Relaxed structures: R-3c Al6Ge5(10-11) on P63/mmc AgCoO2(0001)

1 cell of Al6Ge5(10-11) on 8 of AgCoO2(0001), with [01-1-1] along [1-540]; the film is strained by −0.1% and −2.9% in the plane and +1.5% along its normal. The learned potential PET-MAD placed the film on the substrate, for up to three pairs of terminations. DFT then relaxed up to 6 Å on each side of the interface, with the rest of the substrate held and the rest of the film rigid, and the same atoms of each slab alone.

The interface (32 Ag, 36 Al, 32 Co, 30 Ge and 64 O atoms), relaxed in r2SCAN+rVV10:
194
Lattice="5.7059 4.9414 0 -5.7059 4.9414 0 0 0 60.48" pbc="T T F"
Ag -4.272 5.61 7.002
Ag -1.419 5.61 7.002
Ag 1.434 5.61 7.002
Ag 4.287 5.61 7.002
O 0 1.622 8.686
O -4.279 4.153 8.727
O -1.426 4.153 8.727
O 1.427 4.153 8.727
O 4.279 4.153 8.727
O -2.853 6.564 8.686
O 0 6.564 8.686
O 2.853 6.564 8.686
Co -1.428 2.477 9.628
Co 1.425 2.477 9.628
Co -1.428 7.418 9.628
Co 1.425 7.418 9.628
Co -0.002 0.002 9.682
Co -2.854 4.943 9.682
Co -0.001 4.943 9.682
Co 2.851 4.943 9.682
O -2.854 3.282 10.589
O -0.001 3.282 10.589
O 2.852 3.282 10.589
O -4.281 5.784 10.606
O -1.428 5.784 10.606
O 1.425 5.784 10.606
O 4.278 5.784 10.606
O -0.001 8.223 10.589
Ag -2.853 3.294 12.698
Ag 0 3.294 12.698
Ag 2.853 3.294 12.698
Ag -4.279 5.765 12.698
Ag -1.427 5.765 12.698
Ag 1.427 5.765 12.698
Ag 4.279 5.765 12.698
Ag 0 8.236 12.698
O -2.853 3.294 14.8
O 0 3.294 14.8
O 2.853 3.294 14.8
O -4.279 5.765 14.8
O -1.427 5.765 14.8
O 1.427 5.765 14.8
O 4.279 5.765 14.8
O 0 8.236 14.8
Co 0 0 15.759
Co -1.427 2.471 15.759
Co 1.427 2.471 15.759
Co -2.853 4.941 15.759
Co 0 4.941 15.759
Co 2.853 4.941 15.759
Co -1.427 7.412 15.759
Co 1.427 7.412 15.759
O 0 1.647 16.718
O -4.279 4.118 16.718
O -1.426 4.118 16.718
O 1.426 4.118 16.718
O 4.279 4.118 16.718
O -2.853 6.589 16.718
O 0 6.589 16.718
O 2.853 6.589 16.718
Ag 0 1.647 18.82
Ag -4.279 4.118 18.82
Ag -1.426 4.118 18.82
Ag 1.426 4.118 18.82
Ag 4.279 4.118 18.82
Ag -2.853 6.589 18.82
Ag 0 6.589 18.82
Ag 2.853 6.589 18.82
O 0 1.647 20.921
O -4.279 4.118 20.921
O -1.426 4.118 20.921
O 1.426 4.118 20.921
O 4.279 4.118 20.921
O -2.853 6.589 20.921
O 0 6.589 20.921
O 2.853 6.589 20.921
Co 0 0 21.88
Co -1.427 2.471 21.88
Co 1.427 2.471 21.88
Co -2.853 4.941 21.88
Co 0 4.941 21.88
Co 2.853 4.941 21.88
Co -1.427 7.412 21.88
Co 1.427 7.412 21.88
O -2.853 3.294 22.839
O 0 3.294 22.839
O 2.853 3.294 22.839
O -4.279 5.765 22.839
O -1.427 5.765 22.839
O 1.427 5.765 22.839
O 4.279 5.765 22.839
O 0 8.236 22.839
Ag -2.853 3.294 24.941
Ag 0 3.294 24.941
Ag 2.853 3.294 24.941
Ag -4.279 5.765 24.941
Ag -1.427 5.765 24.941
Ag 1.427 5.765 24.941
Ag 4.279 5.765 24.941
Ag 0 8.236 24.941
O -2.883 3.285 27.019
O -0.011 3.286 27.028
O -1.463 5.773 27.046
O 2.847 3.312 27.069
O 1.4 5.748 27.054
O 4.295 5.721 27.07
O -4.304 5.751 27.061
O -0.024 8.228 27.074
Co -1.419 2.442 27.947
Co 1.39 2.475 27.996
Co -2.876 4.938 27.966
Co -0.019 4.939 27.996
Co 2.845 4.92 28.031
Co -1.435 7.42 28.028
Co 1.388 7.386 27.985
Co 5.684 4.933 28.063
O 1.387 4.123 28.929
O -0.032 1.681 28.955
O -1.51 4.034 29.001
O 4.271 4.106 29.005
O -2.896 6.569 29.015
O -0.015 6.569 28.961
O -4.191 4.031 29.069
O 2.847 6.68 29.062
Al -2.839 3.269 30.038
Al -3.001 6.798 30.797
Ag -0.003 2.634 31.089
Ag 2.077 4.48 31.059
Ag -0.337 5.936 31.101
Ag -1.062 8.641 31.39
Ge -2.323 4.534 32.132
Ge -4.859 5.299 32.119
Ge 2.074 6.284 32.827
Al 0.313 4.393 33.201
Al 0.601 8.164 33.619
Ge 0.1 1.983 33.89
Ge -1.909 7.792 34.059
Al -1.881 5.297 34.511
Al -2.207 2.209 34.813
Al 2.393 4.713 34.965
Al 1.899 1.839 35.568
Ge -3.703 4.051 35.767
Ge 0.095 4.641 36.015
Al -0.549 8.394 36.177
Ge 3.988 5.581 36.873
Al -0.453 2.729 37.519
Ge 0.017 6.503 37.705
Ge 2.036 2.193 38.012
Al -3.865 4.564 38.223
Al 2.301 6.481 38.666
Al 3.481 4.048 38.914
Al -1.767 5.973 39.352
Ge -1.959 3.399 39.563
Ge 0.06 8.973 39.872
Al 0.532 2.861 40.064
Ge 1.774 4.951 40.705
Al 0.531 7.043 41.342
Ge 0.06 0.924 41.528
Ge -1.96 6.49 41.838
Al -1.756 3.917 42.053
Al 3.482 5.835 42.493
Al 2.302 3.408 42.736
Al -3.866 5.322 43.176
Ge 2.041 7.692 43.39
Ge 0.019 3.385 43.705
Al -0.457 7.149 43.881
Ge 4.014 4.298 44.528
Al -0.453 1.448 45.169
Ge 0.017 5.222 45.355
Ge -3.67 5.853 45.662
Al 1.841 8.224 45.873
Al 2.301 5.2 46.316
Al -2.225 7.708 46.564
Al -1.767 4.692 47.002
Ge -1.959 2.118 47.213
Ge 0.06 7.691 47.522
Al 0.532 1.58 47.714
Ge 1.774 3.669 48.355
Al 0.477 5.695 48.826
Ge 0.132 9.535 49.267
Ge -2.049 5.316 49.436
Al -1.646 2.774 49.669
Al 3.51 4.421 50.144
Al 2.183 2.138 50.534
Ge 2.118 6.416 50.666
Al -3.753 4.004 50.963
Al -0.429 6.179 51.265
Ge -0.059 2.463 51.599
Al 5.378 5.01 52.305
Ge -1.895 7.959 52.358
Al 1.577 6.498 53.071
Ge 0.025 4.478 53.22
Al -2.215 5.531 53.212
Ge -4.131 4.057 53.55

The strained slab of R-3c Al6Ge5(10-11) alone (36 Al and 30 Ge atoms), relaxed in r2SCAN+rVV10:
66
Lattice="5.7059 4.9414 0 -5.7059 4.9414 0 0 0 35.84" pbc="T T F"
Ge -1.625 5.178 6.997
Al -3.53 3.695 7.213
Ge -0.045 9.703 7.289
Al -1.627 7.691 7.463
Al 0.307 4.262 8.209
Ge 1.882 6.247 8.198
Ge 0.048 1.834 8.918
Al 0.41 8.021 9.252
Al -1.954 5.229 9.593
Ge -2.091 7.724 9.863
Al -2.177 2.142 10.029
Al 2.231 4.782 10.342
Al 1.656 1.534 10.857
Ge -3.681 3.924 11.071
Ge -0.093 4.603 11.24
Al -0.496 8.476 11.715
Ge 3.931 5.603 12.178
Al -0.494 2.681 12.822
Ge -0.023 6.455 13.008
Ge 1.995 2.145 13.315
Al -3.906 4.515 13.526
Al 2.261 6.433 13.97
Al 3.44 4 14.217
Al -1.807 5.925 14.655
Ge -2 3.351 14.866
Ge 0.019 8.924 15.175
Al 0.492 2.813 15.367
Ge 1.733 4.902 16.008
Al 0.491 6.995 16.645
Ge 0.02 0.875 16.831
Ge -2.001 6.441 17.141
Al -1.797 3.869 17.356
Al 3.442 5.786 17.796
Al 2.262 3.36 18.039
Al -3.907 5.274 18.479
Ge 2 7.644 18.693
Ge -0.021 3.337 19.008
Al -0.497 7.101 19.184
Ge 3.973 4.25 19.831
Al -0.494 1.4 20.472
Ge -0.023 5.173 20.658
Ge -3.711 5.805 20.965
Al 1.8 8.176 21.176
Al 2.261 5.152 21.619
Al -2.266 7.66 21.867
Al -1.807 4.644 22.306
Ge -2 2.07 22.516
Ge 0.019 7.643 22.825
Al 0.492 1.532 23.017
Ge 1.733 3.621 23.658
Al 0.437 5.647 24.129
Ge 0.091 9.487 24.57
Ge -2.09 5.268 24.738
Al -1.686 2.726 24.972
Al 3.469 4.372 25.447
Al 2.143 2.09 25.837
Ge 2.078 6.368 25.969
Al -3.794 3.956 26.266
Al -0.47 6.131 26.569
Ge -0.1 2.415 26.902
Al 5.337 4.962 27.608
Ge -1.936 7.911 27.661
Al 1.537 6.45 28.374
Ge -0.015 4.43 28.523
Al -2.256 5.483 28.516
Ge -4.172 4.009 28.853
